Relaxed structures: P63/m LaBr3(10-10) on P-4m2 AlInAs2(100) [zincblende (110)]

4 cells of LaBr3(10-10) on 6 of AlInAs2(100), with [1-210] along [010]; the film is strained by +3.8% and −2.0% in the plane and +0.1% along its normal. The learned potential PET-MAD placed the film on the substrate, for up to three pairs of terminations. DFT then relaxed up to 6 Å on each side of the interface, with the rest of the substrate held and the rest of the film rigid, and the same atoms of each slab alone.

The interface (36 Al, 72 As, 72 Br, 36 In and 24 La atoms), relaxed in r2SCAN+rVV10:
240
Lattice="8.2796 0 0 0 17.6946 0 0 0 57.6" pbc="T T F"
As 2.068 4.077 6.557
As 6.208 4.077 6.557
As 2.068 9.975 6.557
As 6.208 9.975 6.557
As 2.068 15.873 6.557
As 6.208 15.873 6.557
In 4.138 5.458 7.212
In 8.278 5.458 7.212
In 4.138 11.357 7.212
In 8.278 11.357 7.212
In 4.138 17.255 7.212
In 8.278 17.255 7.212
Al 2.072 2.947 8.739
Al 6.211 2.947 8.739
Al 2.072 8.846 8.739
Al 6.211 8.846 8.739
Al 2.072 14.744 8.739
Al 6.211 14.744 8.739
As 0.001 1.599 8.803
As 4.141 1.599 8.803
As 0.001 7.498 8.803
As 4.141 7.498 8.803
As 0.001 13.396 8.803
As 4.141 13.396 8.803
As 2.074 4.267 10.861
As 6.213 4.267 10.861
In 0.004 5.884 10.899
In 4.144 5.884 10.899
As 2.074 10.165 10.861
As 6.213 10.165 10.861
In 0.004 11.782 10.899
In 4.144 11.782 10.899
As 2.074 16.063 10.861
As 6.213 16.063 10.861
In 0.004 17.68 10.899
In 4.144 17.68 10.899
As 0 1.601 12.944
As 4.14 1.601 12.944
Al 2.07 2.949 12.944
Al 6.21 2.949 12.944
As 0 7.499 12.944
As 4.14 7.499 12.944
Al 2.07 8.847 12.944
Al 6.21 8.847 12.944
As 0 13.397 12.944
As 4.14 13.397 12.944
Al 2.07 14.745 12.944
Al 6.21 14.745 12.944
In 0 0 15.014
In 4.14 0 15.014
As 2.07 4.297 15.014
As 6.21 4.297 15.014
In 0 5.898 15.014
In 4.14 5.898 15.014
As 2.07 10.195 15.014
As 6.21 10.195 15.014
In 0 11.796 15.014
In 4.14 11.796 15.014
As 2.07 16.094 15.014
As 6.21 16.094 15.014
As 0 1.601 17.084
As 4.14 1.601 17.084
Al 2.07 2.949 17.084
Al 6.21 2.949 17.084
As 0 7.499 17.084
As 4.14 7.499 17.084
Al 2.07 8.847 17.084
Al 6.21 8.847 17.084
As 0 13.397 17.084
As 4.14 13.397 17.084
Al 2.07 14.745 17.084
Al 6.21 14.745 17.084
In 0 0 19.154
In 4.14 0 19.154
As 2.07 4.297 19.154
As 6.21 4.297 19.154
In 0 5.898 19.154
In 4.14 5.898 19.154
As 2.07 10.195 19.154
As 6.21 10.195 19.154
In 0 11.796 19.154
In 4.14 11.796 19.154
As 2.07 16.094 19.154
As 6.21 16.094 19.154
As 0 1.601 21.224
As 4.14 1.601 21.224
Al 2.07 2.949 21.224
Al 6.21 2.949 21.224
As 0 7.499 21.224
As 4.14 7.499 21.224
Al 2.07 8.847 21.224
Al 6.21 8.847 21.224
As 0 13.397 21.224
As 4.14 13.397 21.224
Al 2.07 14.745 21.224
Al 6.21 14.745 21.224
In 0 0 23.294
In 4.14 0 23.294
As 2.07 4.297 23.294
As 6.21 4.297 23.294
In 0 5.898 23.294
In 4.14 5.898 23.294
As 2.07 10.195 23.294
As 6.21 10.195 23.294
In 0 11.796 23.294
In 4.14 11.796 23.294
As 2.07 16.094 23.294
As 6.21 16.094 23.294
Al 2.069 2.919 25.315
Al 6.208 2.905 25.313
Al 6.21 8.839 25.347
Al 2.063 14.731 25.341
Al 6.205 14.741 25.342
As 0.004 1.577 25.381
As 4.135 1.563 25.428
As 0.002 7.493 25.369
As 4.142 7.47 25.414
Al 2.076 8.851 25.369
As 4.136 13.364 25.394
As 8.273 13.354 25.414
As 2.027 4.323 27.324
As 6.227 4.291 27.34
As 6.226 16.21 27.346
As 6.221 10.186 27.42
As 2.048 16.132 27.37
In 4.136 5.833 27.502
In 8.257 5.939 27.488
As 2.076 10.187 27.459
In 4.151 11.809 27.544
In 4.102 0.022 27.605
In 0.026 0.091 27.566
In 0.015 11.829 27.606
Al 6.262 14.391 28.933
Al 6.257 2.65 29.116
Al 6.244 8.396 29.07
Al 1.993 2.813 29.216
Al 2.047 8.481 29.224
Al 2.111 14.575 29.256
As 4.159 7.252 29.723
As 4.23 13.32 29.662
As 8.273 1.487 29.814
As 4.114 1.64 29.776
As 8.253 7.238 29.76
As 8.272 13.335 29.751
Br 2.316 16.404 31.065
Br 1.999 4.304 31.291
Br 2.139 9.289 31.637
Br 2.154 12.95 32.195
Br 5.511 4.295 32.472
Br 5.514 17.403 32.826
La 3.5 2.036 32.903
La 3.449 6.59 32.855
Br 5.569 8.832 32.894
Br 5.631 13.071 33.137
Br 0.195 2.012 33.465
Br 0.196 6.528 33.482
La 3.434 15.194 33.54
Br 0.154 15.332 33.694
Br 0.112 10.873 33.8
La 3.473 10.955 33.753
Br 2.612 4.289 34.871
Br 2.558 17.673 35.036
Br 2.596 8.483 35.201
La 7.722 4.265 35.429
Br 5.492 2.153 35.536
La 7.571 17.568 35.501
Br 5.503 6.358 35.55
La 7.569 8.634 35.553
La 7.567 13.124 35.615
Br 2.651 13.146 35.66
Br 5.439 15.4 35.895
Br 5.442 10.833 36.008
Br 0.588 2.052 37.248
Br 0.588 6.476 37.248
Br 0.588 10.899 37.248
Br 0.588 15.323 37.248
Br 6.347 4.252 38.471
Br 6.347 8.675 38.471
Br 6.347 13.099 38.471
Br 6.347 17.523 38.471
Br 1.487 4.266 39.921
Br 1.487 8.69 39.921
Br 1.487 13.113 39.921
Br 1.487 17.537 39.921
La 7.619 2.045 40.189
La 7.619 6.468 40.189
La 7.619 10.892 40.189
La 7.619 15.316 40.189
Br 4.354 2.042 40.506
Br 4.354 6.465 40.506
Br 4.354 10.889 40.506
Br 4.354 15.313 40.506
Br 6.72 4.261 42.125
Br 6.72 8.684 42.125
Br 6.72 13.108 42.125
Br 6.72 17.532 42.125
La 3.458 4.256 42.444
La 3.458 8.679 42.444
La 3.458 13.103 42.444
La 3.458 17.527 42.444
Br 1.307 2.04 42.711
Br 1.307 6.464 42.711
Br 1.307 10.887 42.711
Br 1.307 15.311 42.711
Br 4.728 2.052 44.162
Br 4.728 6.476 44.162
Br 4.728 10.899 44.162
Br 4.728 15.323 44.162
Br 2.208 4.252 45.384
Br 2.208 8.675 45.384
Br 2.208 13.099 45.384
Br 2.208 17.523 45.384
Br 5.582 4.252 46.834
Br 5.582 8.676 46.834
Br 5.582 13.1 46.834
Br 5.582 17.523 46.834
La 3.446 2.041 47.109
La 3.446 6.465 47.109
La 3.446 10.888 47.109
La 3.446 15.312 47.109
Br 0.193 2.045 47.321
Br 0.193 6.469 47.321
Br 0.193 10.892 47.321
Br 0.193 15.316 47.321
Br 2.513 4.253 49.036
Br 2.513 8.677 49.036
Br 2.513 13.1 49.036
Br 2.513 17.524 49.036
La 7.61 4.258 49.266
La 7.61 8.681 49.266
La 7.61 13.105 49.266
La 7.61 17.529 49.266
Br 5.397 2.044 49.62
Br 5.397 6.468 49.62
Br 5.397 10.891 49.62
Br 5.397 15.315 49.62
Br 0.259 2.046 51.08
Br 0.259 6.47 51.08
Br 0.259 10.893 51.08
Br 0.259 15.317 51.08

The strained slab of P63/m LaBr3(10-10) alone (72 Br and 24 La atoms), relaxed in r2SCAN+rVV10:
96
Lattice="8.2796 0 0 0 17.6946 0 0 0 33.6" pbc="T T F"
Br 2.553 4.262 7.042
Br 2.553 8.687 7.043
Br 2.553 13.11 7.044
Br 2.553 17.533 7.044
Br 5.699 4.261 8.485
Br 5.7 8.685 8.485
Br 5.7 13.108 8.486
Br 5.699 17.531 8.486
La 3.484 2.05 8.865
La 3.484 6.473 8.865
La 3.485 10.897 8.866
La 3.485 15.32 8.867
Br 0.298 2.049 9.067
Br 0.299 6.473 9.067
Br 0.3 10.897 9.068
Br 0.299 15.32 9.068
Br 2.627 4.262 10.808
Br 2.627 8.686 10.808
Br 2.627 13.109 10.809
Br 2.627 17.534 10.809
La 7.643 4.261 11.001
La 7.644 8.685 11.001
La 7.644 13.109 11.002
La 7.644 17.533 11.002
Br 5.502 2.048 11.286
Br 5.502 6.471 11.286
Br 5.502 10.895 11.287
Br 5.502 15.319 11.287
Br 0.602 2.052 12.733
Br 0.602 6.476 12.733
Br 0.602 10.899 12.733
Br 0.602 15.323 12.733
Br 6.362 4.252 13.955
Br 6.362 8.675 13.955
Br 6.362 13.099 13.955
Br 6.362 17.523 13.955
Br 1.501 4.266 15.405
Br 1.501 8.69 15.405
Br 1.501 13.113 15.405
Br 1.501 17.537 15.405
La 7.633 2.045 15.673
La 7.633 6.468 15.673
La 7.633 10.892 15.673
La 7.633 15.315 15.673
Br 4.369 2.042 15.991
Br 4.369 6.465 15.991
Br 4.369 10.889 15.991
Br 4.369 15.312 15.991
Br 6.734 4.261 17.61
Br 6.734 8.684 17.61
Br 6.734 13.108 17.61
Br 6.734 17.531 17.61
La 3.472 4.256 17.928
La 3.472 8.679 17.928
La 3.472 13.103 17.928
La 3.472 17.527 17.928
Br 1.321 2.04 18.195
Br 1.321 6.464 18.195
Br 1.321 10.887 18.195
Br 1.321 15.311 18.195
Br 4.742 2.052 19.646
Br 4.742 6.476 19.646
Br 4.742 10.899 19.646
Br 4.742 15.323 19.646
Br 2.222 4.252 20.869
Br 2.222 8.675 20.869
Br 2.222 13.099 20.869
Br 2.222 17.523 20.869
Br 5.596 4.252 22.319
Br 5.596 8.676 22.319
Br 5.596 13.1 22.319
Br 5.596 17.523 22.319
La 3.46 2.041 22.593
La 3.46 6.465 22.593
La 3.46 10.888 22.593
La 3.46 15.312 22.593
Br 0.207 2.045 22.805
Br 0.207 6.468 22.805
Br 0.207 10.892 22.805
Br 0.207 15.316 22.805
Br 2.527 4.253 24.52
Br 2.527 8.677 24.52
Br 2.527 13.1 24.52
Br 2.527 17.524 24.52
La 7.624 4.258 24.75
La 7.624 8.681 24.75
La 7.624 13.105 24.75
La 7.624 17.529 24.75
Br 5.411 2.044 25.104
Br 5.411 6.468 25.104
Br 5.411 10.891 25.104
Br 5.411 15.315 25.104
Br 0.273 2.046 26.564
Br 0.273 6.47 26.564
Br 0.273 10.893 26.564
Br 0.273 15.317 26.564

The interface (36 Al, 72 As, 72 Br, 36 In and 24 La atoms), relaxed in r2SCAN+rVV10:
240
Lattice="8.2796 0 0 0 17.6946 0 0 0 60.48" pbc="T T F"
As 4.136 1.471 7.891
As 8.276 1.471 7.891
As 4.136 7.369 7.891
As 8.276 7.369 7.891
As 4.136 13.268 7.891
As 8.276 13.268 7.891
Al 2.066 2.555 8.634
Al 6.206 2.555 8.634
Al 2.066 8.454 8.634
Al 6.206 8.454 8.634
Al 2.066 14.352 8.634
Al 6.206 14.352 8.634
In 0.002 0.035 10.122
In 4.142 0.035 10.122
In 0.002 5.933 10.122
In 4.142 5.933 10.122
In 0.002 11.831 10.122
In 4.142 11.831 10.122
As 2.07 4.321 10.301
As 6.21 4.321 10.301
As 2.07 10.22 10.301
As 6.21 10.22 10.301
As 2.07 16.118 10.301
As 6.21 16.118 10.301
As 0 1.577 12.288
As 4.14 1.577 12.288
Al 2.07 2.933 12.343
Al 6.21 2.933 12.343
As 0 7.475 12.288
As 4.14 7.475 12.288
Al 2.07 8.831 12.343
Al 6.21 8.831 12.343
As 0 13.373 12.288
As 4.14 13.373 12.288
Al 2.07 14.729 12.343
Al 6.21 14.729 12.343
In 0 0 14.386
In 4.14 0 14.386
As 2.07 4.297 14.386
As 6.21 4.297 14.386
In 0 5.898 14.386
In 4.14 5.898 14.386
As 2.07 10.195 14.386
As 6.21 10.195 14.386
In 0 11.796 14.386
In 4.14 11.796 14.386
As 2.07 16.094 14.386
As 6.21 16.094 14.386
As 0 1.601 16.456
As 4.14 1.601 16.456
Al 2.07 2.949 16.456
Al 6.21 2.949 16.456
As 0 7.499 16.456
As 4.14 7.499 16.456
Al 2.07 8.847 16.456
Al 6.21 8.847 16.456
As 0 13.397 16.456
As 4.14 13.397 16.456
Al 2.07 14.745 16.456
Al 6.21 14.745 16.456
In 0 0 18.526
In 4.14 0 18.526
As 2.07 4.297 18.526
As 6.21 4.297 18.526
In 0 5.898 18.526
In 4.14 5.898 18.526
As 2.07 10.195 18.526
As 6.21 10.195 18.526
In 0 11.796 18.526
In 4.14 11.796 18.526
As 2.07 16.094 18.526
As 6.21 16.094 18.526
As 0 1.601 20.596
As 4.14 1.601 20.596
Al 2.07 2.949 20.596
Al 6.21 2.949 20.596
As 0 7.499 20.596
As 4.14 7.499 20.596
Al 2.07 8.847 20.596
Al 6.21 8.847 20.596
As 0 13.397 20.596
As 4.14 13.397 20.596
Al 2.07 14.745 20.596
Al 6.21 14.745 20.596
In 0 0 22.666
In 4.14 0 22.666
As 2.07 4.297 22.666
As 6.21 4.297 22.666
In 0 5.898 22.666
In 4.14 5.898 22.666
As 2.07 10.195 22.666
As 6.21 10.195 22.666
In 0 11.796 22.666
In 4.14 11.796 22.666
As 2.07 16.094 22.666
As 6.21 16.094 22.666
As 0 1.601 24.735
As 4.14 1.601 24.735
Al 2.07 2.949 24.735
Al 6.21 2.949 24.735
As 0 7.499 24.735
As 4.14 7.499 24.735
Al 2.07 8.847 24.735
Al 6.21 8.847 24.735
As 0 13.397 24.735
As 4.14 13.397 24.735
Al 2.07 14.745 24.735
Al 6.21 14.745 24.735
As 2.07 4.281 26.824
As 6.214 4.304 26.784
In 0.009 5.909 26.812
In 4.137 5.895 26.801
As 2.064 10.182 26.8
As 6.208 10.177 26.822
In 4.134 11.796 26.798
In 8.276 11.805 26.813
As 2.062 16.052 26.847
As 6.217 16.074 26.798
In 4.133 17.646 26.763
In 0.007 17.666 26.761
As 4.152 1.578 28.817
As 8.261 1.613 28.798
Al 2.082 2.896 28.901
Al 6.189 2.964 28.865
As 0.015 7.489 28.925
As 4.145 7.472 28.918
Al 2.09 8.868 28.912
Al 6.215 8.861 28.949
As 8.258 13.429 28.899
As 4.137 13.464 28.863
Al 6.202 14.814 28.94
Al 2.047 14.765 29.005
In 4.188 11.43 30.424
In 4.15 5.446 30.547
In 8.267 5.442 30.532
In 8.218 17.413 30.536
In 0.012 11.462 30.587
In 4.189 17.409 30.596
As 2.137 10.051 31.035
As 2.077 3.995 31.088
As 6.194 3.996 31.07
As 6.201 10.024 31.101
As 6.2 15.913 31.132
As 2.069 16.042 31.142
Br 8.203 1.104 32.975
Br 0.188 13.631 32.986
Br 0.075 5.837 33.362
Br 0.105 9.719 33.663
Br 3.389 0.944 34.024
Br 3.461 14.107 34.407
La 1.287 16.321 34.368
Br 3.478 5.528 34.477
La 1.358 3.255 34.574
Br 3.495 9.796 34.675
Br 6.37 16.386 34.983
Br 6.367 3.236 35.077
La 1.308 11.958 35.147
Br 6.298 7.621 35.344
La 1.326 7.668 35.307
Br 6.328 12.01 35.266
Br 0.494 0.921 36.485
Br 0.462 14.405 36.7
Br 0.492 5.214 36.862
La 5.608 0.949 36.985
Br 3.376 3.05 37.12
La 5.46 5.353 37.112
La 5.463 14.274 37.059
Br 3.401 16.54 37.083
La 5.432 9.831 37.183
Br 0.51 9.855 37.207
Br 3.322 7.548 37.549
Br 3.317 12.105 37.465
Br 6.731 3.18 38.813
Br 6.731 7.604 38.813
Br 6.731 12.028 38.813
Br 6.731 16.451 38.813
Br 4.21 0.957 40.036
Br 4.21 5.38 40.036
Br 4.21 9.804 40.036
Br 4.21 14.228 40.036
Br 7.63 0.971 41.486
Br 7.63 5.395 41.486
Br 7.63 9.818 41.486
Br 7.63 14.242 41.486
La 5.482 3.173 41.754
La 5.482 7.597 41.754
La 5.482 12.02 41.754
La 5.482 16.444 41.754
Br 2.218 3.17 42.071
Br 2.218 7.594 42.071
Br 2.218 12.017 42.071
Br 2.218 16.441 42.071
Br 4.583 0.965 43.69
Br 4.583 5.389 43.69
Br 4.583 9.813 43.69
Br 4.583 14.236 43.69
La 1.321 0.961 44.009
La 1.321 5.384 44.009
La 1.321 9.808 44.009
La 1.321 14.232 44.009
Br 7.45 3.168 44.276
Br 7.45 7.592 44.276
Br 7.45 12.016 44.276
Br 7.45 16.439 44.276
Br 2.591 3.18 45.727
Br 2.591 7.604 45.727
Br 2.591 12.028 45.727
Br 2.591 16.451 45.727
Br 0.071 0.957 46.949
Br 0.071 5.38 46.949
Br 0.071 9.804 46.949
Br 0.071 14.228 46.949
Br 3.445 0.957 48.399
Br 3.445 5.381 48.399
Br 3.445 9.805 48.399
Br 3.445 14.228 48.399
La 1.309 3.17 48.674
La 1.309 7.593 48.674
La 1.309 12.017 48.674
La 1.309 16.441 48.674
Br 6.335 3.174 48.886
Br 6.335 7.597 48.886
Br 6.335 12.021 48.886
Br 6.335 16.444 48.886
Br 0.376 0.958 50.601
Br 0.376 5.382 50.601
Br 0.376 9.805 50.601
Br 0.376 14.229 50.601
La 5.473 0.963 50.831
La 5.473 5.386 50.831
La 5.473 9.81 50.831
La 5.473 14.234 50.831
Br 3.26 3.172 51.185
Br 3.26 7.596 51.185
Br 3.26 12.02 51.185
Br 3.26 16.443 51.185
Br 6.402 3.175 52.645
Br 6.402 7.598 52.645
Br 6.402 12.022 52.645
Br 6.402 16.445 52.645
